Relaxed structures: Fm-3m Co2FeAl(110) on Pnma LaGaO3(001)

2 cells of Co2FeAl(110) on 1 of LaGaO3(001), with [001] along [100]; the film is strained by −2.6% and −2.7% in the plane and +2.9% along its normal. The learned potential PET-MAD placed the film on the substrate, for up to three pairs of terminations. DFT then relaxed up to 6 Å on each side of the interface, with the rest of the substrate held and the rest of the film rigid, and the same atoms of each slab alone.

The interface (12 Al, 24 Co, 12 Fe, 14 Ga, 14 La and 42 O atoms), relaxed in r2SCAN+rVV10:
118
Lattice="5.4908 0 0 0 7.7711 0 0 0 44.8" pbc="T T F"
O 4.547 0.043 7.07
O 4.545 3.844 7.07
O 2.488 5.83 7.679
La 0.047 1.947 7.989
La 5.476 5.832 7.993
O 2.627 1.942 8.134
Ga 2.943 3.956 8.075
Ga 2.944 7.705 8.075
O 1.28 4.029 9.227
O 1.281 7.627 9.23
O 3.949 4.169 9.676
O 3.951 7.482 9.674
O 5.372 1.943 10.403
Ga 0.012 0.014 10.789
La 2.821 1.944 10.757
Ga 0.012 3.873 10.79
La 2.604 5.829 10.772
O 0.125 5.828 11.131
O 1.51 0.305 12.029
O 1.51 3.58 12.029
O 4.265 0.287 12.316
O 4.265 3.599 12.316
O 2.795 5.828 13.167
Ga 2.745 0 13.549
La 0.122 1.943 13.521
Ga 2.745 3.886 13.549
La 5.369 5.828 13.577
O 2.696 1.943 13.93
O 1.226 4.173 14.782
O 1.226 7.484 14.782
O 3.972 4.173 15.071
O 3.972 7.484 15.071
O 5.441 1.943 15.922
Ga 0 0 16.304
La 2.867 1.943 16.332
Ga 0 3.886 16.304
La 2.624 5.828 16.276
O 0.05 5.828 16.686
O 1.519 0.287 17.537
O 1.519 3.599 17.537
O 4.265 0.287 17.826
O 4.265 3.599 17.826
O 2.795 5.828 18.677
La 0.122 1.943 19.031
Ga 2.745 0 19.059
Ga 2.745 3.886 19.059
La 5.369 5.828 19.087
O 2.696 1.943 19.441
O 1.207 4.161 20.255
O 1.207 7.495 20.255
O 3.966 4.145 20.604
O 3.965 7.511 20.604
O 5.42 1.943 21.459
Ga 0.013 0.008 21.82
La 2.899 1.943 21.831
Ga 0.013 3.878 21.82
La 2.626 5.828 21.771
O 0.035 5.828 22.157
O 1.605 0.215 22.912
O 1.604 3.671 22.912
O 4.337 0.247 23.46
O 4.337 3.638 23.46
O 2.911 5.828 24.247
Ga 2.688 0.031 24.482
Ga 2.688 3.854 24.482
La 5.401 5.828 24.569
La 0.113 1.942 24.772
O 2.729 1.942 24.912
O 1.135 4.055 25.548
O 1.135 7.601 25.547
Co 2.512 1.941 27.526
Fe 1.097 3.883 27.455
Fe 1.097 7.77 27.454
Al 3.9 0.01 27.575
Al 3.899 3.871 27.576
Co 2.516 5.826 27.589
Co 5.246 1.941 27.696
Co 5.21 5.826 27.7
Al 1.147 1.94 29.593
Fe 3.858 1.94 29.597
Co 2.492 3.884 29.573
Co 5.261 3.883 29.601
Al 1.14 5.826 29.607
Fe 3.866 5.826 29.62
Co 2.493 7.768 29.573
Co 5.261 7.769 29.601
Al 3.873 0 31.611
Co 2.495 1.94 31.63
Co 5.249 1.94 31.624
Fe 1.129 3.882 31.618
Al 3.873 3.881 31.611
Co 2.496 5.826 31.633
Co 5.249 5.826 31.635
Fe 1.129 7.769 31.618
Al 1.128 1.94 33.644
Fe 3.873 1.94 33.644
Co 2.501 3.883 33.644
Co 5.246 3.883 33.644
Al 1.128 5.825 33.644
Fe 3.873 5.825 33.644
Co 2.501 7.768 33.644
Co 5.246 7.768 33.644
Co 2.501 1.94 35.698
Co 5.246 1.94 35.698
Fe 1.128 3.883 35.698
Al 3.873 3.883 35.698
Co 2.501 5.825 35.698
Co 5.246 5.825 35.698
Fe 1.128 7.768 35.698
Al 3.873 7.768 35.698
Al 1.128 1.94 37.752
Fe 3.873 1.94 37.752
Co 2.501 3.883 37.752
Co 5.246 3.883 37.752
Al 1.128 5.825 37.752
Fe 3.873 5.825 37.752
Co 2.501 7.768 37.752
Co 5.246 7.768 37.752

The slab of Pnma LaGaO3(001) alone (14 Ga, 14 La and 42 O atoms), relaxed in r2SCAN+rVV10:
70
Lattice="5.4908 0 0 0 7.7711 0 0 0 32" pbc="T T F"
O 4.547 0.043 6.77
O 4.545 3.844 6.77
O 2.488 5.83 7.38
La 0.047 1.947 7.69
La 5.476 5.832 7.693
O 2.627 1.942 7.835
Ga 2.943 3.956 7.775
Ga 2.944 7.705 7.776
O 1.28 4.029 8.927
O 1.281 7.627 8.931
O 3.949 4.169 9.377
O 3.951 7.482 9.375
O 5.372 1.943 10.103
Ga 0.012 0.014 10.489
La 2.821 1.944 10.458
Ga 0.012 3.873 10.49
La 2.604 5.829 10.473
O 0.125 5.828 10.831
O 1.51 0.305 11.73
O 1.51 3.58 11.729
O 4.265 0.287 12.016
O 4.265 3.599 12.016
O 2.795 5.828 12.868
Ga 2.745 0 13.249
La 0.122 1.943 13.221
Ga 2.745 3.886 13.249
La 5.369 5.828 13.278
O 2.696 1.943 13.631
O 1.226 4.173 14.483
O 1.226 7.484 14.483
O 3.972 4.173 14.771
O 3.972 7.484 14.771
O 5.441 1.943 15.623
Ga 0 0 16.005
La 2.867 1.943 16.033
Ga 0 3.886 16.005
La 2.624 5.828 15.976
O 0.05 5.828 16.386
O 1.519 0.287 17.238
O 1.519 3.599 17.238
O 4.265 0.287 17.526
O 4.265 3.599 17.526
O 2.795 5.828 18.378
La 0.122 1.943 18.731
Ga 2.745 0 18.76
Ga 2.745 3.886 18.76
La 5.369 5.828 18.788
O 2.696 1.943 19.141
O 1.204 4.139 19.961
O 1.203 7.517 19.961
O 3.963 4.189 20.297
O 3.963 7.468 20.297
O 5.351 1.943 21.195
La 2.878 1.943 21.517
Ga 5.477 3.9 21.512
Ga 5.477 7.757 21.512
La 2.667 5.829 21.557
O 0.126 5.828 21.891
O 1.542 0.28 22.618
O 1.541 3.605 22.618
O 4.211 0.122 23.098
O 4.211 3.763 23.097
Ga 2.547 0.065 24.219
Ga 2.547 3.821 24.219
O 2.835 5.828 24.157
La 0.005 1.943 24.319
La 5.441 5.829 24.323
O 2.989 1.943 24.598
O 0.951 3.925 25.221
O 0.951 7.732 25.221

The strained slab of Fm-3m Co2FeAl(110) alone (12 Al, 24 Co and 12 Fe atoms), relaxed in r2SCAN+rVV10:
48
Lattice="5.4908 0 0 0 7.7711 0 0 0 24" pbc="T T F"
Al 3.871 3.878 6.856
Al 3.871 7.764 6.856
Co 2.493 1.936 6.961
Co 5.249 1.936 6.961
Fe 1.125 3.878 7.022
Co 2.493 5.821 6.961
Co 5.249 5.821 6.961
Fe 1.125 7.764 7.022
Al 1.125 1.936 8.997
Fe 3.871 1.936 8.961
Co 2.509 3.878 8.963
Co 5.233 3.878 8.963
Al 1.125 5.821 8.997
Fe 3.871 5.821 8.961
Co 2.509 7.764 8.963
Co 5.233 7.764 8.963
Co 2.499 1.936 10.999
Co 5.242 1.936 10.999
Fe 1.125 3.878 11.004
Al 3.871 3.878 11.009
Co 2.499 5.821 10.999
Co 5.242 5.821 10.999
Fe 1.125 7.764 11.004
Al 3.871 7.764 11.009
Al 1.125 1.935 13.027
Fe 3.871 1.935 13.027
Co 2.498 3.878 13.027
Co 5.243 3.878 13.027
Al 1.125 5.821 13.027
Fe 3.871 5.821 13.027
Co 2.498 7.764 13.027
Co 5.243 7.764 13.027
Co 2.498 1.935 15.081
Co 5.243 1.935 15.081
Fe 1.125 3.878 15.081
Al 3.871 3.878 15.081
Co 2.498 5.821 15.081
Co 5.243 5.821 15.081
Fe 1.125 7.764 15.081
Al 3.871 7.764 15.081
Al 1.125 1.935 17.135
Fe 3.871 1.935 17.135
Co 2.498 3.878 17.135
Co 5.243 3.878 17.135
Al 1.125 5.821 17.135
Fe 3.871 5.821 17.135
Co 2.498 7.764 17.135
Co 5.243 7.764 17.135

The interface (12 Al, 24 Co, 12 Fe, 14 Ga, 14 La and 42 O atoms), relaxed in r2SCAN+rVV10:
118
Lattice="5.4908 0 0 0 7.7711 0 0 0 44.8" pbc="T T F"
O 0.704 3.737 7.117
O 4.388 7.751 7.091
O 2.873 5.605 7.777
La 5.369 1.809 8.133
Ga 2.332 3.85 8.079
La 5.309 5.69 8.08
Ga 2.888 7.601 8.144
O 2.819 2.04 8.278
O 1.222 7.546 8.988
O 4.173 4.099 9.63
O 1.477 4.109 9.728
O 3.905 7.564 9.788
O 0.019 1.887 10.553
La 2.812 2.017 10.866
Ga 0.026 3.872 10.944
La 2.698 5.786 10.905
Ga 5.462 0.005 10.974
O 0.095 5.875 11.27
O 1.559 0.274 12.099
O 1.473 3.578 12.266
O 4.265 0.287 12.457
O 4.265 3.599 12.457
O 2.795 5.828 13.309
Ga 2.745 0 13.69
La 0.122 1.943 13.662
Ga 2.745 3.886 13.69
La 5.369 5.828 13.719
O 2.696 1.943 14.072
O 1.226 4.173 14.924
O 1.226 7.484 14.924
O 3.972 4.173 15.212
O 3.972 7.484 15.212
O 5.441 1.943 16.064
Ga 0 0 16.445
Ga 0 3.886 16.445
La 2.624 5.828 16.417
La 2.867 1.943 16.474
O 0.05 5.828 16.827
O 1.519 0.287 17.679
O 1.519 3.599 17.679
O 4.265 0.287 17.967
O 4.265 3.599 17.967
O 2.795 5.828 18.819
Ga 2.745 0 19.201
La 0.122 1.943 19.172
Ga 2.745 3.886 19.201
La 5.369 5.828 19.229
O 2.696 1.943 19.582
O 1.19 7.555 20.376
O 1.259 4.082 20.467
O 3.995 4.186 20.686
O 3.96 7.496 20.707
O 5.33 1.957 21.691
Ga 5.47 3.909 21.938
Ga 5.476 7.748 21.911
La 2.795 2 21.988
La 2.663 5.855 21.972
O 0.129 5.824 22.191
O 1.518 0.31 23.087
O 1.401 3.625 23.336
O 4.13 3.817 23.442
O 4.212 0.019 23.466
O 2.467 5.879 24.351
La 0.007 1.865 24.451
La 5.481 5.745 24.617
Ga 2.659 7.755 24.79
Ga 2.769 3.923 24.893
O 2.853 1.897 25.015
O 0.824 0.014 25.708
O 0.211 3.614 26.089
Co 3.098 1.232 27.199
Co 3.052 5.107 27.255
Co 0.372 1.213 27.371
Fe 1.741 3.213 27.407
Al 4.427 3.196 27.38
Fe 1.664 7.036 27.398
Al 4.407 7.058 27.432
Co 0.322 5.138 27.489
Al 1.726 1.225 29.369
Fe 4.45 1.226 29.353
Co 0.335 3.156 29.38
Co 3.074 3.168 29.375
Al 1.718 5.115 29.414
Fe 4.435 5.112 29.406
Co 0.334 7.047 29.398
Co 3.064 7.055 29.392
Co 0.331 1.226 31.399
Co 3.073 1.227 31.399
Fe 1.701 3.166 31.423
Al 4.446 3.166 31.415
Co 0.327 5.11 31.418
Co 3.069 5.111 31.424
Fe 1.699 7.058 31.427
Al 4.443 7.057 31.42
Al 1.701 1.231 33.438
Fe 4.446 1.231 33.438
Co 0.328 3.174 33.438
Co 3.074 3.174 33.438
Al 1.701 5.116 33.438
Fe 4.446 5.116 33.438
Co 0.328 7.059 33.438
Co 3.074 7.059 33.438
Co 0.328 1.231 35.492
Co 3.074 1.231 35.492
Fe 1.701 3.174 35.492
Al 4.446 3.174 35.492
Co 0.328 5.116 35.492
Co 3.074 5.116 35.492
Fe 1.701 7.059 35.492
Al 4.446 7.059 35.492
Al 1.701 1.231 37.545
Fe 4.446 1.231 37.545
Co 0.328 3.174 37.545
Co 3.074 3.174 37.545
Al 1.701 5.116 37.545
Fe 4.446 5.116 37.545
Co 0.328 7.059 37.545
Co 3.074 7.059 37.545

The slab of Pnma LaGaO3(001) alone (14 Ga, 14 La and 42 O atoms), relaxed in r2SCAN+rVV10:
70
Lattice="5.4908 0 0 0 7.7711 0 0 0 32" pbc="T T F"
O 0.704 3.737 6.694
O 4.388 7.751 6.668
O 2.873 5.605 7.354
La 5.369 1.809 7.711
Ga 2.332 3.85 7.656
La 5.309 5.69 7.657
Ga 2.888 7.601 7.721
O 2.819 2.04 7.856
O 1.222 7.546 8.566
O 4.173 4.099 9.207
O 1.477 4.109 9.305
O 3.905 7.564 9.365
O 0.019 1.887 10.131
La 2.812 2.017 10.443
Ga 0.026 3.872 10.522
La 2.698 5.786 10.482
Ga 5.462 0.005 10.551
O 0.095 5.875 10.847
O 1.559 0.274 11.676
O 1.473 3.578 11.843
O 4.265 0.287 12.034
O 4.265 3.599 12.034
O 2.795 5.828 12.886
La 0.122 1.943 13.239
Ga 2.745 0 13.268
Ga 2.745 3.886 13.268
La 5.369 5.828 13.296
O 2.696 1.943 13.649
O 1.226 4.173 14.501
O 1.226 7.484 14.501
O 3.972 4.173 14.79
O 3.972 7.484 14.79
O 5.441 1.943 15.641
Ga 0 0 16.023
Ga 0 3.886 16.023
La 2.624 5.828 15.995
La 2.867 1.943 16.051
O 0.05 5.828 16.404
O 1.519 0.287 17.256
O 1.519 3.599 17.256
O 4.265 0.287 17.545
O 4.265 3.599 17.545
O 2.795 5.828 18.396
La 0.122 1.943 18.75
Ga 2.745 0 18.778
Ga 2.745 3.886 18.778
La 5.369 5.828 18.806
O 2.696 1.943 19.16
O 1.166 7.522 19.936
O 4.112 4.199 20.138
O 1.357 4.124 20.157
O 3.907 7.522 20.378
O 5.436 1.92 21.238
La 2.767 1.966 21.54
Ga 5.471 3.899 21.543
Ga 0 7.764 21.514
La 2.685 5.774 21.575
O 0.014 5.863 21.872
O 1.595 0.176 22.612
O 3.939 3.712 22.665
O 1.255 3.725 23.045
O 4.27 0.171 23.343
O 2.714 5.78 24.163
Ga 2.572 0.084 24.259
Ga 3.037 3.872 24.298
La 0.058 5.868 24.306
La 0.092 1.991 24.397
O 2.662 2.041 24.582
O 4.652 3.964 25.299
O 1.039 7.736 25.308
